Relaxed point defects in CaCoFeSi2 (I-4m2)

Each is one defect in a periodic cell, named by the atoms that it adds and removes. Nearby atoms may have rearranged, and its site needn't be the most stable one. Unless it was free, the lattice is the bulk crystal's, which may come from another functional.

One Ca vacancy (Ca11Co12Fe12Si24, net moment 0.1 μB), relaxed in r2SCAN:
59
Lattice="-5.8992 -5.8621 4.9256 -5.8992 5.8621 -4.9256 0 -15.637 -0.0058" pbc="T T T"
Co -5.899 -11.718 -2.455
Fe -7.841 -9.781 -2.458
Fe -3.958 -9.781 -2.458
Co -5.899 -7.845 -2.454
Fe -7.865 -5.88 -2.475
Fe -3.933 -5.88 -2.475
Co -5.899 -3.914 -2.461
Fe -7.878 -1.955 -2.453
Fe -3.921 -1.955 -2.453
Co -5.899 0.008 -2.472
Fe -7.878 1.965 -2.46
Fe -3.921 1.965 -2.46
Si -9.848 -13.711 -1.288
Si -5.899 -13.678 -1.324
Si -1.95 -13.711 -1.288
Si -9.84 -9.779 -1.32
Si -5.899 -9.783 -1.276
Si -1.959 -9.779 -1.32
Si -9.828 -5.865 -1.321
Si -5.899 -5.878 -1.329
Si -1.971 -5.865 -1.321
Si -9.847 -1.919 -1.284
Si -5.899 -1.947 -1.319
Si -1.951 -1.919 -1.284
Ca -7.874 -11.732 -0.002
Ca -3.924 -11.732 -0.002
Ca -7.867 -7.82 -0.008
Ca -3.931 -7.82 -0.008
Ca -7.864 -3.897 -0.016
Ca -3.934 -3.897 -0.016
Ca -7.869 0.004 -0.007
Ca -3.929 0.004 -0.007
Si -9.864 -13.697 1.277
Si -5.899 -13.687 1.321
Si -1.934 -13.697 1.277
Si -9.831 -9.771 1.324
Si -5.899 -9.775 1.329
Si -1.967 -9.771 1.324
Si -9.823 -5.861 1.321
Si -5.899 -5.864 1.275
Si -1.976 -5.861 1.321
Si -9.86 -1.942 1.279
Si -5.899 -1.943 1.32
Si -1.939 -1.942 1.279
Co -7.885 -13.684 2.449
Co -3.914 -13.684 2.449
Co -7.848 -5.858 2.446
Co -3.95 -5.858 2.446
Co -7.883 -17.606 2.458
Co -3.916 -17.606 2.458
Fe -5.899 -15.639 2.468
Fe -5.899 -11.734 2.467
Co -7.866 -9.756 2.476
Co -3.932 -9.756 2.476
Fe -5.899 -7.788 2.469
Fe -5.899 -3.938 2.465
Ca -5.899 -17.593 4.91
Ca -5.899 -13.676 4.919
Ca -5.899 -9.767 4.915

One Fe vacancy (Ca12Co12Fe11Si24, net moment 2.4 μB), relaxed in r2SCAN:
59
Lattice="-5.8992 -5.8621 4.9256 -5.8992 5.8621 -4.9256 0 -15.637 -0.0058" pbc="T T T"
Fe -7.862 -9.764 -2.465
Fe -3.936 -9.764 -2.465
Co -5.899 -7.799 -2.482
Co -5.899 -3.935 -2.452
Fe -7.872 -1.96 -2.48
Fe -3.926 -1.96 -2.48
Co -5.899 0.006 -2.457
Fe -7.846 1.972 -2.465
Fe -3.952 1.972 -2.465
Co -5.899 -11.715 -2.449
Fe -7.855 -5.889 -2.449
Fe -3.943 -5.889 -2.449
Si -9.934 -1.952 -1.544
Si -1.865 -1.952 -1.544
Si -9.82 -13.655 -1.305
Si -5.899 -13.675 -1.301
Si -1.978 -13.655 -1.305
Si -9.833 -9.771 -1.331
Si -1.966 -9.771 -1.331
Si -5.899 -9.739 -1.34
Si -9.833 -5.896 -1.279
Si -5.899 -5.887 -1.284
Si -1.966 -5.896 -1.279
Si -5.899 -1.961 -1.321
Ca -7.843 -11.693 0.007
Ca -3.956 -11.693 0.007
Ca -7.85 -7.829 0.036
Ca -3.949 -7.829 0.036
Ca 0 -7.832 -0.003
Ca -7.876 -3.903 -0.004
Ca -3.923 -3.903 -0.004
Ca -7.882 -0.017 -0.019
Ca -3.916 -0.017 -0.019
Si -9.834 -13.692 1.295
Si -5.899 -13.681 1.317
Si -1.964 -13.692 1.295
Si -9.858 -9.779 1.292
Si -1.94 -9.779 1.292
Si -9.859 -5.858 1.297
Si -1.939 -5.858 1.297
Si -5.899 -1.956 1.326
Si -9.858 -1.931 1.324
Si -1.94 -1.931 1.324
Si -5.899 -5.957 1.514
Si -5.899 -9.664 1.56
Co -7.88 -17.588 2.445
Co -3.918 -17.588 2.445
Fe -5.899 -15.638 2.451
Co -7.87 -13.678 2.453
Co -3.929 -13.678 2.453
Fe -5.899 -11.726 2.486
Co -7.928 -9.836 2.469
Co -3.87 -9.836 2.469
Co -7.923 -5.803 2.453
Co -3.875 -5.803 2.453
Fe -5.899 -3.914 2.479
Ca -5.899 -17.585 4.901
Ca -5.899 -9.743 4.883
Ca -5.899 -5.867 4.877

One Co vacancy (Ca12Co11Fe12Si24, net moment 0.1 μB), relaxed in r2SCAN:
59
Lattice="-5.8992 -5.8621 4.9256 -5.8992 5.8621 -4.9256 0 -15.637 -0.0058" pbc="T T T"
Ca -5.899 -9.775 -4.902
Ca -5.899 -5.883 -4.898
Co -5.899 -11.735 -2.48
Fe -7.896 -9.812 -2.466
Fe -3.903 -9.812 -2.466
Fe -7.892 -5.832 -2.468
Fe -3.907 -5.832 -2.468
Co -5.899 -3.908 -2.486
Fe -7.868 -1.959 -2.469
Fe -3.931 -1.959 -2.469
Co -5.899 -0.005 -2.469
Fe -7.871 1.95 -2.454
Fe -3.928 1.95 -2.454
Si -5.899 -9.791 -1.373
Si -5.899 -5.843 -1.364
Si -9.831 -13.697 -1.305
Si -5.899 -13.689 -1.324
Si -1.967 -13.697 -1.305
Si -9.845 -9.788 -1.303
Si -1.953 -9.788 -1.303
Si -9.845 -5.849 -1.314
Si -1.953 -5.849 -1.314
Si -9.829 -1.953 -1.313
Si -5.899 -1.961 -1.324
Si -1.969 -1.953 -1.313
Ca -7.857 -11.739 -0.007
Ca -3.942 -11.739 -0.007
Ca -7.864 -7.811 -0.049
Ca -3.934 -7.811 -0.049
Ca -7.865 -3.903 -0.006
Ca -3.933 -3.903 -0.006
Ca -7.854 -0.004 -0.007
Ca -3.945 -0.004 -0.007
Si -5.899 -13.69 1.319
Si -9.819 -9.762 1.291
Si -5.899 -9.754 1.304
Si -1.979 -9.762 1.291
Si -9.829 -5.858 1.313
Si -5.899 -5.87 1.3
Si -1.97 -5.858 1.313
Si -9.817 -1.973 1.311
Si -5.899 -1.959 1.324
Si -1.982 -1.973 1.311
Si -9.805 -13.687 1.359
Si -1.993 -13.687 1.359
Fe -5.899 -11.716 2.449
Co -7.854 -9.755 2.448
Co -3.945 -9.755 2.448
Co -7.851 -17.613 2.467
Co -3.948 -17.613 2.467
Fe -5.899 -15.646 2.467
Co -7.86 -13.684 2.475
Co -3.938 -13.684 2.475
Fe -5.899 -7.811 2.464
Co -7.861 -5.866 2.46
Co -3.937 -5.866 2.46
Fe -5.899 -3.926 2.473
Ca -5.899 -13.67 4.918
Ca -5.899 -9.767 4.916

One Si vacancy (Ca12Co12Fe12Si23, net moment 3.2 μB), relaxed in r2SCAN:
59
Lattice="-5.8992 -5.8621 4.9256 -5.8992 5.8621 -4.9256 0 -15.637 -0.0058" pbc="T T T"
Co -5.899 -11.68 -2.507
Co -5.899 -7.879 -2.515
Fe -7.869 -5.869 -2.47
Fe -3.929 -5.869 -2.47
Co -5.899 -3.928 -2.473
Fe -7.869 -1.959 -2.464
Fe -3.929 -1.959 -2.464
Co -5.899 0.016 -2.475
Fe -7.858 1.956 -2.472
Fe -3.94 1.956 -2.472
Fe -7.483 -9.768 -2.397
Fe -4.315 -9.768 -2.397
Si -9.823 -13.672 -1.323
Si -5.899 -13.679 -1.299
Si -1.976 -13.672 -1.323
Si -9.749 -9.773 -1.342
Si -2.049 -9.773 -1.342
Si -9.816 -5.885 -1.291
Si -5.899 -5.885 -1.323
Si -1.983 -5.885 -1.291
Si -9.826 -1.946 -1.317
Si -5.899 -1.95 -1.337
Si -1.973 -1.946 -1.317
Ca -7.81 -11.704 0.003
Ca -3.989 -11.704 0.003
Ca -7.811 -7.842 0.013
Ca -3.987 -7.842 0.013
Ca -7.854 -3.908 -0.017
Ca -3.945 -3.908 -0.017
Ca -7.872 0.003 -0.001
Ca -3.926 0.003 -0.001
Si -5.899 -13.697 1.322
Si -9.816 -13.648 1.254
Si -1.983 -13.648 1.254
Si -9.824 -9.773 1.319
Si -1.975 -9.773 1.319
Si -9.824 -5.873 1.313
Si -5.899 -5.858 1.324
Si -1.974 -5.873 1.313
Si -9.822 -1.97 1.255
Si -1.977 -1.97 1.255
Si -5.899 -1.941 1.317
Si -5.899 -9.779 1.491
Co -7.892 -17.589 2.445
Co -3.906 -17.589 2.445
Fe -5.899 -15.642 2.485
Co -7.89 -13.685 2.455
Co -3.908 -13.685 2.455
Fe -5.899 -11.758 2.5
Co -7.884 -9.78 2.5
Co -3.914 -9.78 2.5
Fe -5.899 -7.8 2.483
Co -7.864 -5.852 2.461
Co -3.934 -5.852 2.461
Fe -5.899 -3.897 2.459
Ca -5.899 -17.555 4.892
Ca -5.899 -13.701 4.921
Ca -5.899 -9.788 4.893
Ca -5.899 -5.848 4.852
